Relaxed surfaces of BiScO3 (R-3)

Miller indices refer to the conventional cell with roughly a = 5.4 Å, c = 20.1 Å. A slab's termination, or an adsorbate's site, needn't be the most stable one. Unless it was free, the lattice is the bulk crystal's, which may come from another functional.

A (0001) slab (6 Bi, 18 O and 6 Sc atoms), relaxed in r2SCAN:
30
Lattice="5.4127 0 0 -2.7063 4.6875 0 0 0 31.8319" pbc="T T F"
Bi 0 0 7.45
O 1.841 0.004 8.42
O 4.489 1.592 8.42
O 1.789 3.091 8.42
Sc 0 3.125 9.529
Sc 2.706 1.563 9.551
O 0.926 1.617 10.673
O -1.769 3.077 10.673
O 0.843 4.681 10.673
Bi 0 0 11.632
Bi 0 3.125 13.82
O 1.768 0.042 14.786
O 4.492 1.51 14.786
O 1.859 3.136 14.786
Sc 0 0 15.939
Sc 2.706 1.563 15.893
O 3.627 0.053 17.046
O 0.939 1.52 17.046
O 3.554 3.114 17.046
Bi 0 3.125 18.012
Bi 2.706 1.563 20.2
O -0.843 1.569 21.159
O 1.769 3.173 21.159
O -0.926 4.633 21.159
Sc 0 0 22.281
Sc 0 3.125 22.303
O 0.866 1.559 23.412
O -1.789 3.159 23.412
O 0.924 4.658 23.412
Bi 2.706 1.563 24.382
